Relaxed structures from a DFT study of Sb on S's site in free-standing monolayer 1T-HfS2

They can include metastable forms and reference structures, such as a clean host or a free molecule. Learned potentials proposed many of the starting structures, and made any amorphous part.

A slab (Hf36S71Sb, net moment 1 μB), relaxed in HSE06:
108
Lattice="21.8967 0 0 -10.9484 18.9631 0 0 0 19" pbc="T T F"
S 1.801 1.064 7.782
S 5.467 1.067 7.785
S 9.121 1.063 7.789
S 12.773 1.063 7.79
S 16.426 1.064 7.788
S 20.083 1.053 7.772
S 0.003 4.225 7.757
S 3.67 4.228 7.771
S 7.296 4.21 7.798
S 10.952 4.211 7.803
S 14.611 4.208 7.806
S 18.245 4.216 7.783
S -1.829 7.382 7.766
S 1.827 7.388 7.75
S 5.49 7.38 7.771
S 9.131 7.364 7.792
S 12.779 7.363 7.799
S 16.422 7.37 7.79
S -3.657 10.538 7.769
S -0.003 10.545 7.755
S 3.656 10.541 7.757
S 7.308 10.525 7.771
S 10.954 10.518 7.78
S 14.597 10.525 7.783
S -5.479 13.695 7.769
S -1.83 13.704 7.764
S 1.824 13.703 7.76
S 5.475 13.693 7.758
S 9.122 13.669 7.759
S 12.777 13.677 7.769
S 10.947 16.809 7.752
S -7.304 16.856 7.762
S -3.654 16.865 7.77
S -0.003 16.867 7.772
S 3.647 16.864 7.766
S 7.294 16.853 7.751
Hf 7.291 0.002 9.21
Hf 10.947 0.001 9.216
Hf -1.82 3.177 9.158
Hf 1.83 3.199 9.161
Hf 5.469 3.165 9.236
Hf 9.122 3.162 9.233
Hf 12.776 3.16 9.235
Hf 16.43 3.155 9.244
Hf -3.636 6.33 9.22
Hf 0.009 6.345 9.205
Hf 3.646 6.337 9.195
Hf 7.298 6.324 9.222
Hf 10.951 6.319 9.235
Hf 14.606 6.319 9.235
Hf -5.472 9.482 9.214
Hf -1.824 9.491 9.19
Hf 1.829 9.494 9.183
Hf 5.476 9.484 9.199
Hf 9.124 9.478 9.216
Hf 12.776 9.477 9.224
Hf -3.651 12.646 9.201
Hf -0.001 12.65 9.192
Hf 3.65 12.645 9.192
Hf 7.3 12.638 9.196
Hf 10.947 12.632 9.202
Hf 14.596 12.639 9.209
Hf -5.48 15.803 9.198
Hf -1.828 15.807 9.201
Hf 1.824 15.806 9.198
Hf 5.475 15.797 9.189
Hf 9.12 15.789 9.185
Hf 12.768 15.79 9.199
Hf 7.303 18.945 9.205
Hf 10.936 18.917 9.165
Hf -7.31 18.957 9.198
Hf 3.653 18.96 9.209
S 3.607 2.106 10.64
S 18.298 2.098 10.641
S -1.806 5.273 10.628
S 1.83 5.308 10.62
S 5.463 5.279 10.648
S -3.637 8.438 10.642
S 0.005 8.447 10.627
S 3.646 8.444 10.627
S 7.294 8.433 10.647
S -5.469 11.591 10.641
S -1.822 11.595 10.628
S 1.823 11.595 10.623
S 5.47 11.592 10.629
S 9.121 11.588 10.64
S 12.773 11.588 10.646
S -7.299 14.747 10.636
S 7.292 14.74 10.624
S 10.943 14.739 10.628
S -3.653 14.754 10.633
S -0.002 14.752 10.63
S 3.65 14.75 10.626
S -9.119 17.894 10.627
S -5.486 17.909 10.635
S -1.831 17.909 10.642
S 1.827 17.906 10.641
S 5.477 17.9 10.634
S 9.099 17.869 10.621
S 7.288 2.103 10.659
S 10.949 2.102 10.661
S 14.609 2.096 10.663
S 9.12 5.268 10.663
S 12.779 5.265 10.668
S 16.44 5.268 10.661
S 10.948 8.429 10.659
S 14.606 8.43 10.658
Sb 0.041 2.041 11.25

A slab (Hf36S71Sb, charge -1), relaxed in HSE06:
108
Lattice="21.8967 0 0 -10.9484 18.9631 0 0 0 19" pbc="T T F"
S 9.115 1.046 7.711
S 12.78 1.047 7.708
S 7.288 4.202 7.718
S 10.948 4.206 7.697
S 14.61 4.204 7.719
S 5.461 7.366 7.712
S 9.12 7.37 7.685
S 12.779 7.371 7.689
S 16.437 7.37 7.72
S -3.64 10.533 7.71
S 0 10.526 7.715
S 3.64 10.531 7.698
S 7.295 10.537 7.687
S 10.951 10.541 7.685
S 14.605 10.54 7.698
S -5.472 13.707 7.712
S -1.826 13.697 7.701
S 1.824 13.696 7.693
S 5.474 13.706 7.698
S 9.125 13.711 7.712
S 12.779 13.712 7.719
S -3.658 16.861 7.724
S -0.002 16.856 7.7
S 3.657 16.861 7.714
S 5.45 1.044 7.767
S 16.449 1.046 7.761
S 3.614 4.189 7.814
S 18.286 4.193 7.815
S -1.804 7.357 7.762
S 1.806 7.354 7.758
S -7.302 16.882 7.767
S 7.307 16.883 7.757
S 10.953 16.899 7.813
S 1.8 1.068 7.904
S 20.103 1.07 7.901
S 0.002 4.18 7.901
Hf 10.949 0.002 9.139
Hf 9.116 3.16 9.137
Hf 12.78 3.16 9.136
Hf 7.294 6.317 9.128
Hf 10.949 6.318 9.115
Hf 14.604 6.318 9.133
Hf -5.47 9.477 9.138
Hf 5.472 9.475 9.126
Hf 9.122 9.483 9.11
Hf 12.776 9.483 9.116
Hf -7.302 12.649 9.139
Hf -3.651 12.641 9.14
Hf 0.001 12.64 9.131
Hf 3.653 12.64 9.127
Hf 7.304 12.649 9.125
Hf 10.949 12.649 9.129
Hf -1.826 15.804 9.138
Hf 1.827 15.803 9.13
Hf 7.295 0.004 9.169
Hf 14.603 0.003 9.16
Hf 5.452 3.159 9.187
Hf 16.444 3.16 9.184
Hf -3.637 6.304 9.185
Hf 3.64 6.301 9.181
Hf -1.825 9.476 9.162
Hf 1.829 9.475 9.156
Hf -9.133 15.822 9.188
Hf -5.48 15.805 9.17
Hf 5.482 15.803 9.155
Hf 9.136 15.823 9.18
Hf 3.643 0.004 9.26
Hf 18.256 0.004 9.251
Hf 0.002 6.313 9.252
Hf 0.001 0.028 9.383
Hf -1.802 3.148 9.382
Hf 1.802 3.148 9.383
S 10.947 8.429 10.546
S 7.331 2.106 10.597
S 10.949 2.106 10.568
S 14.568 2.104 10.592
S 5.503 5.285 10.603
S 9.131 5.274 10.561
S 12.764 5.273 10.562
S 16.396 5.283 10.604
S 7.308 8.434 10.555
S 14.589 8.433 10.563
S -3.661 8.456 10.593
S 0.004 8.477 10.621
S 3.666 8.457 10.585
S -5.473 11.589 10.569
S -1.821 11.603 10.576
S 1.829 11.603 10.569
S 5.475 11.589 10.556
S 9.123 11.579 10.555
S 12.771 11.579 10.562
S -7.282 14.722 10.598
S -3.635 14.741 10.581
S 0.003 14.748 10.565
S 3.639 14.74 10.568
S 7.282 14.721 10.585
S 10.947 14.716 10.603
S -5.431 17.885 10.631
S -1.81 17.902 10.58
S 1.814 17.9 10.574
S 5.434 17.883 10.619
S 3.745 2.089 10.702
S 18.154 2.088 10.697
S -1.854 5.359 10.698
S 1.859 5.359 10.697
S -9.06 17.836 10.702
S 9.061 17.835 10.697
Sb 0.001 2.107 11.315

A slab (Hf36S71Sb, charge +2, net moment 1 μB), relaxed in rev-vdW-DF2:
108
Lattice="21.7761 0 0 -10.888 18.8586 0 0 0 19" pbc="T T F"
S 1.876 1.072 7.64
S 19.906 1.101 7.678
S 10.913 16.572 7.73
S 5.54 1.098 7.831
S -0.007 4.179 7.813
S 3.751 4.265 7.821
S 7.245 16.713 7.839
S 16.271 1.101 7.898
S 18.011 4.287 7.857
S -7.283 16.71 7.907
S 3.61 16.759 7.926
S 9.103 1.082 7.978
S 12.689 1.09 7.99
S 7.335 4.244 7.991
S -1.859 7.341 7.987
S 1.841 7.336 7.95
S 5.481 7.342 8.026
S -0.009 10.465 7.996
S 3.649 10.456 8.006
S 9.094 13.541 7.995
S -5.474 13.581 8.044
S -1.83 13.599 8.001
S 1.809 13.599 7.98
S 5.453 13.575 7.968
S 12.705 13.556 8.043
S -3.625 16.75 7.95
S -0.005 16.767 7.97
S 10.913 4.234 8.069
S 14.498 4.236 8.057
S 9.109 7.35 8.104
S 12.708 7.355 8.143
S 16.303 7.351 8.093
S 7.289 10.446 8.06
S -3.664 10.463 8.061
S 10.908 10.463 8.128
S 14.5 10.476 8.133
Hf 10.864 18.758 8.789
Hf 1.934 3.191 9.041
Hf 3.718 0.031 9.127
Hf 19.788 3.233 9.05
Hf 7.226 18.835 9.215
Hf 5.508 3.168 9.342
Hf 0.008 6.288 9.335
Hf 12.69 15.634 9.346
Hf 5.426 15.702 9.345
Hf 9.043 15.688 9.324
Hf 3.655 6.318 9.431
Hf 1.813 9.429 9.428
Hf 0.002 12.571 9.446
Hf 3.622 12.565 9.434
Hf -5.428 15.72 9.405
Hf -1.808 15.711 9.416
Hf 1.809 15.706 9.406
Hf 3.619 18.843 9.371
Hf -3.588 18.857 9.381
Hf 0.013 18.854 9.427
Hf 9.092 3.147 9.479
Hf 12.685 3.145 9.504
Hf 16.267 3.129 9.452
Hf -3.649 6.338 9.502
Hf 7.281 6.3 9.517
Hf -1.805 9.437 9.454
Hf 5.451 9.438 9.488
Hf -3.62 12.577 9.479
Hf 7.248 12.566 9.46
Hf 10.897 6.292 9.582
Hf 14.509 6.291 9.582
Hf -5.452 9.442 9.56
Hf 9.075 9.422 9.569
Hf 12.701 9.428 9.618
Hf 10.864 12.546 9.556
Hf -7.242 12.564 9.576
S 9.175 17.92 10.562
S -9.193 18.101 10.64
S 3.585 2.073 10.655
S 18.29 2.074 10.683
S -1.763 5.073 10.743
S 1.786 5.075 10.719
S 7.222 2.081 10.848
S 3.651 14.688 10.845
S 7.273 14.729 10.826
S 10.874 14.773 10.849
S 5.511 17.831 10.761
S -5.517 17.88 10.752
S 14.554 2.049 10.897
S 10.889 2.066 10.924
S 5.413 5.189 10.869
S 16.378 5.189 10.938
S 0.013 8.306 10.856
S 3.605 8.345 10.901
S -1.799 11.518 10.911
S 1.815 11.509 10.886
S 5.431 11.539 10.914
S -3.642 14.707 10.885
S 0.003 14.677 10.873
S -7.301 14.77 10.886
S -1.832 17.817 10.86
S 1.838 17.806 10.854
S 9.055 5.211 10.973
S 12.711 5.205 11.006
S -3.585 8.361 10.96
S 7.233 8.377 10.977
S 10.876 8.381 11.041
S 14.542 8.379 11.035
S -5.418 11.55 10.993
S 9.043 11.561 10.981
S 12.694 11.566 11.021
Sb 0.521 1.451 11.36

A slab (Hf36S71Sb, charge +1, net moment 2 μB), relaxed in rev-vdW-DF2:
108
Lattice="21.7761 0 0 -10.888 18.8586 0 0 0 19" pbc="T T F"
S 1.83 1.039 7.717
S 19.947 1.04 7.72
S 0 4.207 7.721
S 5.475 1.068 7.843
S 16.303 1.069 7.845
S 3.717 4.24 7.793
S 18.061 4.241 7.794
S -1.847 7.349 7.847
S 1.848 7.349 7.846
S -7.26 16.726 7.844
S 7.262 16.727 7.844
S 10.889 16.663 7.793
S 9.085 1.069 7.905
S 12.694 1.069 7.906
S 7.281 4.209 7.925
S 14.497 4.209 7.926
S 5.471 7.343 7.926
S 16.306 7.343 7.927
S -3.652 10.474 7.908
S 0.001 10.481 7.877
S 3.654 10.474 7.907
S -5.457 13.599 7.906
S -1.82 13.616 7.893
S 1.821 13.616 7.893
S 5.458 13.6 7.906
S 9.079 13.592 7.925
S 12.698 13.591 7.925
S -3.624 16.76 7.875
S 0.001 16.769 7.892
S 3.626 16.76 7.875
S 10.889 4.209 7.951
S 9.083 7.339 7.973
S 12.695 7.338 7.973
S 7.276 10.467 7.952
S 10.889 10.466 7.973
S 14.502 10.467 7.953
Hf 1.879 3.18 9.042
Hf 19.894 3.181 9.045
Hf 10.89 18.786 9.042
Hf 0.002 6.308 9.232
Hf -7.238 18.846 9.23
Hf 7.241 18.847 9.231
Hf 5.466 3.138 9.335
Hf 16.308 3.139 9.336
Hf -3.637 6.308 9.338
Hf 3.64 6.308 9.338
Hf -1.813 9.438 9.319
Hf 1.814 9.438 9.318
Hf 0.001 12.575 9.336
Hf -9.06 15.697 9.333
Hf -5.435 15.711 9.317
Hf -1.811 15.713 9.335
Hf 1.813 15.713 9.335
Hf 5.437 15.711 9.317
Hf 9.06 15.699 9.335
Hf -3.62 18.853 9.316
Hf 3.622 18.853 9.317
Hf 9.079 3.144 9.386
Hf 12.697 3.144 9.387
Hf 7.266 6.289 9.406
Hf 10.889 6.288 9.43
Hf 14.512 6.29 9.408
Hf -5.448 9.434 9.388
Hf 5.449 9.434 9.388
Hf 9.076 9.428 9.43
Hf 12.701 9.428 9.43
Hf -7.256 12.567 9.388
Hf -3.627 12.573 9.352
Hf 3.628 12.573 9.352
Hf 7.258 12.567 9.387
Hf 10.888 12.565 9.406
Hf 0.001 18.856 9.351
S 3.533 2.097 10.661
S 18.245 2.098 10.663
S -1.768 5.151 10.664
S 1.769 5.151 10.663
S 0.001 8.339 10.741
S -5.479 17.832 10.738
S 5.481 17.832 10.739
S -9.123 17.894 10.661
S 9.125 17.894 10.661
S 7.229 2.079 10.796
S 10.888 2.08 10.825
S 14.547 2.079 10.798
S 5.408 5.216 10.799
S 16.369 5.217 10.8
S -3.6 8.363 10.799
S 3.602 8.363 10.798
S -5.431 11.532 10.827
S -1.807 11.513 10.786
S 1.808 11.513 10.786
S 5.432 11.532 10.826
S -7.26 14.702 10.796
S -3.635 14.68 10.785
S 0.001 14.668 10.786
S 3.636 14.679 10.785
S 7.261 14.701 10.797
S 10.889 14.71 10.798
S -1.827 17.81 10.784
S 1.829 17.81 10.785
S 9.063 5.224 10.857
S 12.714 5.224 10.858
S 7.242 8.378 10.857
S 10.889 8.381 10.881
S 14.536 8.379 10.858
S 9.067 11.541 10.857
S 12.71 11.541 10.857
Sb 0.005 2.092 11.283

A slab (Hf36S71Sb, net moment 1 μB), relaxed in rev-vdW-DF2:
108
Lattice="21.7761 0 0 -10.888 18.8586 0 0 0 19" pbc="T T F"
S 19.949 1.044 7.755
S 1.805 1.054 7.755
S 5.448 1.059 7.777
S 9.073 1.057 7.797
S 12.698 1.059 7.8
S 16.323 1.057 7.792
S -0.003 4.199 7.758
S 3.673 4.215 7.757
S 7.272 4.192 7.798
S 10.898 4.195 7.818
S 14.525 4.193 7.827
S 18.136 4.197 7.803
S -1.828 7.334 7.799
S 1.817 7.345 7.758
S 5.466 7.345 7.777
S 9.091 7.331 7.807
S 12.716 7.33 7.832
S 16.338 7.326 7.834
S -3.642 10.474 7.808
S -0.008 10.479 7.779
S 3.635 10.479 7.77
S 7.274 10.471 7.789
S 10.902 10.469 7.812
S 14.521 10.47 7.827
S -5.454 13.615 7.806
S -1.826 13.62 7.788
S 1.81 13.621 7.776
S 5.444 13.613 7.77
S 9.077 13.599 7.783
S 12.709 13.615 7.81
S 10.889 16.719 7.765
S -7.27 16.753 7.786
S -3.636 16.765 7.787
S -0.008 16.769 7.785
S 3.622 16.766 7.775
S 7.249 16.754 7.759
Hf 1.834 3.173 9.144
Hf 10.868 18.832 9.146
Hf 3.632 0.002 9.206
Hf 7.256 0.003 9.234
Hf 10.886 0 9.245
Hf 19.959 3.14 9.173
Hf 5.443 3.152 9.243
Hf 0.018 6.303 9.23
Hf 3.629 6.292 9.215
Hf 7.262 6.292 9.241
Hf -1.811 9.432 9.238
Hf 1.822 9.436 9.216
Hf 5.445 9.427 9.227
Hf -0.001 12.575 9.228
Hf 3.631 12.571 9.224
Hf 7.261 12.573 9.229
Hf -5.448 15.718 9.239
Hf -1.818 15.717 9.235
Hf 1.81 15.714 9.225
Hf 5.44 15.705 9.214
Hf 9.065 15.716 9.22
Hf 7.247 18.835 9.23
Hf 3.626 18.854 9.231
Hf 9.071 3.146 9.258
Hf 12.705 3.142 9.268
Hf 16.337 3.129 9.272
Hf -3.617 6.286 9.28
Hf 10.892 6.286 9.273
Hf 14.524 6.281 9.288
Hf -5.442 9.427 9.278
Hf 9.073 9.431 9.252
Hf 12.704 9.427 9.279
Hf -3.63 12.574 9.251
Hf 10.884 12.57 9.251
Hf 14.514 12.573 9.27
Hf 12.694 15.715 9.257
S 3.606 2.094 10.66
S 7.25 2.093 10.694
S 10.886 2.087 10.705
S 14.523 2.077 10.708
S 18.182 2.075 10.677
S -1.774 5.205 10.681
S 5.438 5.246 10.681
S 9.066 5.239 10.707
S 12.704 5.231 10.726
S 16.349 5.225 10.724
S 1.825 5.265 10.65
S -3.609 8.382 10.715
S 0.013 8.387 10.678
S 3.63 8.391 10.67
S 7.253 8.384 10.692
S 10.883 8.383 10.718
S 14.524 8.381 10.731
S -5.437 11.531 10.715
S -1.808 11.528 10.689
S 1.815 11.525 10.672
S 5.44 11.527 10.674
S 9.066 11.528 10.696
S 12.698 11.531 10.716
S -7.261 14.682 10.705
S -3.632 14.676 10.691
S -0.001 14.668 10.679
S 3.627 14.667 10.671
S 7.248 14.664 10.672
S 10.875 14.674 10.69
S -9.09 17.849 10.665
S -5.458 17.822 10.676
S -1.823 17.811 10.687
S 1.813 17.803 10.683
S 5.44 17.797 10.675
S 9.052 17.794 10.651
Sb 0.073 2.065 11.245

A slab (Hf36S71Sb, charge -1), relaxed in rev-vdW-DF2:
108
Lattice="21.7761 0 0 -10.888 18.8586 0 0 0 19" pbc="T T F"
S 9.068 1.04 7.716
S 12.708 1.04 7.716
S 7.249 4.18 7.719
S 10.888 4.184 7.703
S 14.527 4.18 7.719
S 5.43 7.331 7.718
S 9.068 7.332 7.692
S 12.708 7.331 7.692
S 16.346 7.331 7.718
S -3.62 10.477 7.715
S 0 10.473 7.727
S 3.62 10.477 7.716
S 7.252 10.481 7.703
S 10.888 10.483 7.692
S 14.524 10.481 7.703
S -5.44 13.629 7.716
S -1.814 13.621 7.715
S 1.814 13.621 7.715
S 5.44 13.629 7.716
S 9.069 13.634 7.719
S 12.707 13.634 7.719
S -3.633 16.766 7.727
S 0 16.763 7.715
S 3.633 16.766 7.727
S 5.426 1.039 7.756
S 16.35 1.039 7.756
S 3.597 4.172 7.795
S 18.18 4.172 7.795
S -1.798 7.322 7.755
S 1.797 7.322 7.755
S -7.26 16.784 7.756
S 7.26 16.784 7.756
S 10.888 16.801 7.795
S 1.792 1.061 7.868
S 19.984 1.061 7.867
S 0 4.165 7.868
Hf 7.254 6.283 9.148
Hf 10.888 6.283 9.137
Hf 14.522 6.284 9.148
Hf 9.07 9.431 9.137
Hf 12.706 9.432 9.137
Hf 10.888 12.579 9.148
Hf 7.255 0.005 9.184
Hf 10.888 0.004 9.167
Hf 14.522 0.005 9.184
Hf 5.419 3.142 9.195
Hf 9.064 3.142 9.156
Hf 12.711 3.142 9.157
Hf 16.355 3.143 9.194
Hf -3.617 6.266 9.194
Hf 3.618 6.266 9.195
Hf -5.439 9.422 9.156
Hf -1.817 9.423 9.183
Hf 1.817 9.423 9.183
Hf 5.439 9.423 9.156
Hf -7.263 12.582 9.157
Hf -3.632 12.571 9.167
Hf 0 12.57 9.165
Hf 3.632 12.571 9.167
Hf 7.263 12.582 9.157
Hf -9.085 15.737 9.194
Hf -5.45 15.717 9.184
Hf -1.816 15.716 9.165
Hf 1.817 15.717 9.165
Hf 5.451 15.718 9.184
Hf 9.085 15.738 9.195
Hf 3.624 0.003 9.254
Hf 18.152 0.004 9.253
Hf 0 6.28 9.254
Hf 0.001 0.025 9.355
Hf -1.796 3.132 9.355
Hf 1.795 3.133 9.354
S 7.285 2.096 10.628
S 10.888 2.098 10.606
S 14.492 2.096 10.628
S 9.079 5.245 10.598
S 12.697 5.245 10.598
S 5.466 5.252 10.632
S 16.31 5.252 10.632
S -3.642 8.404 10.627
S 3.642 8.404 10.627
S 7.267 8.384 10.598
S 10.888 8.382 10.585
S 14.509 8.384 10.598
S -5.446 11.523 10.606
S -1.815 11.535 10.619
S 1.815 11.535 10.619
S 5.446 11.523 10.606
S 9.076 11.517 10.598
S 12.7 11.517 10.598
S -7.246 14.646 10.627
S 7.246 14.646 10.628
S 10.888 14.643 10.633
S -3.62 14.662 10.62
S 0 14.668 10.614
S 3.62 14.662 10.62
S -1.805 17.806 10.62
S 1.805 17.806 10.62
S 3.709 2.077 10.713
S 18.068 2.077 10.712
S -1.838 5.317 10.712
S 1.838 5.317 10.712
S 0 8.422 10.655
S -9.017 17.752 10.712
S -5.409 17.791 10.655
S 5.409 17.791 10.655
S 9.017 17.752 10.713
Sb 0.001 2.095 11.308
